Relaxed structures: Pm-3m LaAlO3(110) on R-3m GeSb2Te4(0001)

4 cells of LaAlO3(110) on 5 of GeSb2Te4(0001), with [001] along [10-10]; the film is strained by −0.3% and −2.3% in the plane and +0.9% along its normal. The learned potential PET-MAD placed the film on the substrate, for up to three pairs of terminations. DFT then relaxed up to 6 Å on each side of the interface, with the rest of the substrate held and the rest of the film rigid, and the same atoms of each slab alone.

The strained slab of Pm-3m LaAlO3(110) alone (28 Al, 28 La and 84 O atoms), relaxed in r2SCAN+rVV10:
140
Lattice="0 7.3783 0 -10.6496 -3.6891 0 0 0 32" pbc="T T F"
O -9.151 -0.593 6.88
O -3.827 -0.592 6.88
O -9.151 3.097 6.88
O -3.827 3.097 6.88
O -5.651 1.252 7.741
O -0.326 1.252 7.744
O -5.65 4.942 7.745
O -0.326 4.942 7.742
La -8.174 -2.437 7.841
La -8.174 1.253 7.839
La -2.849 1.253 7.84
La -2.849 4.942 7.84
Al -10.641 -0.592 7.949
Al -5.316 -0.592 7.949
Al -10.641 3.097 7.949
Al -5.316 3.096 7.949
O -6.84 -0.592 9.14
O -6.84 3.096 9.14
O -1.515 3.097 9.14
O -1.515 6.786 9.14
O -9.572 -0.591 9.404
O -4.248 -0.59 9.404
O -9.573 3.097 9.404
O -4.248 3.095 9.404
O -8.127 -2.437 10.597
Al -8.146 -0.592 10.599
Al -2.822 -0.592 10.599
O -8.127 1.253 10.599
La -5.51 1.253 10.626
O -2.801 1.253 10.599
La -0.185 1.253 10.625
Al -8.146 3.097 10.599
Al -2.822 3.097 10.599
La -5.509 4.942 10.625
O -2.804 4.942 10.597
La -0.185 4.942 10.626
O -6.784 -0.593 11.918
O -6.784 3.098 11.918
O -1.46 3.098 11.918
O -1.46 6.785 11.918
O -9.437 -0.592 12.007
O -4.112 -0.592 12.007
O -9.437 3.097 12.007
O -4.112 3.097 12.007
La -8.151 -2.437 13.307
Al -5.49 -0.592 13.306
La -8.151 1.252 13.307
O -5.488 1.253 13.307
La -2.826 1.252 13.307
O -0.163 1.253 13.307
Al -5.49 3.097 13.306
Al -0.165 3.097 13.306
O -5.488 4.942 13.307
La -2.826 4.941 13.307
O -0.163 4.942 13.307
Al -0.165 6.786 13.306
O -9.484 -0.592 14.653
O -6.821 -0.592 14.654
O -4.159 -0.592 14.653
O -9.484 3.097 14.653
O -6.821 3.097 14.654
O -4.159 3.097 14.653
O -1.496 3.097 14.654
O -1.496 6.786 14.654
O -8.15 -2.437 16.001
Al -8.152 -0.592 16
Al -2.828 -0.592 16
O -8.15 1.253 16.001
La -5.489 1.252 16
O -2.825 1.253 16.001
La -0.164 1.252 16
Al -8.152 3.097 16
Al -2.828 3.097 16
La -5.489 4.941 16
O -2.825 4.942 16.001
La -0.164 4.941 16
O -9.483 -0.592 17.348
O -6.821 -0.592 17.347
O -4.159 -0.592 17.348
O -9.483 3.097 17.348
O -6.821 3.097 17.347
O -4.159 3.097 17.348
O -1.497 3.097 17.347
O -1.497 6.786 17.347
La -8.151 -2.437 18.694
Al -5.49 -0.592 18.694
La -8.151 1.252 18.694
O -5.488 1.253 18.694
La -2.826 1.252 18.694
O -0.163 1.253 18.694
Al -5.49 3.097 18.694
Al -0.165 3.097 18.694
O -5.488 4.942 18.694
La -2.826 4.941 18.694
O -0.163 4.942 18.694
Al -0.165 6.786 18.694
O -9.44 -0.593 19.989
O -4.115 -0.593 19.989
O -9.44 3.096 19.989
O -4.115 3.096 19.989
O -6.791 -0.593 20.069
O -6.791 3.097 20.069
O -1.466 3.096 20.069
O -1.466 6.786 20.069
O -8.131 -2.437 21.388
Al -8.145 -0.592 21.39
Al -2.82 -0.593 21.39
O -8.131 1.252 21.388
La -5.51 1.255 21.361
O -2.806 1.252 21.388
La -0.185 1.255 21.361
Al -8.145 3.097 21.39
Al -2.82 3.097 21.39
La -5.51 4.944 21.361
O -2.806 4.941 21.388
La -0.185 4.944 21.361
O -9.568 -0.594 22.59
O -4.243 -0.594 22.59
O -9.568 3.095 22.59
O -4.243 3.095 22.59
O -6.836 -0.592 22.837
O -6.836 3.097 22.837
O -1.512 3.097 22.837
O -1.512 6.786 22.837
Al -10.645 -0.591 24.045
Al -5.32 -0.591 24.045
Al -10.645 3.098 24.045
Al -5.32 3.098 24.045
La -8.186 -2.434 24.12
La -8.186 1.255 24.12
La -2.861 1.255 24.12
La -2.861 4.944 24.12
O -5.655 1.253 24.261
O -0.33 1.253 24.261
O -5.655 4.942 24.261
O -0.33 4.942 24.261
O -9.14 -0.592 25.114
O -3.816 -0.592 25.114
O -9.14 3.097 25.114
O -3.816 3.097 25.114
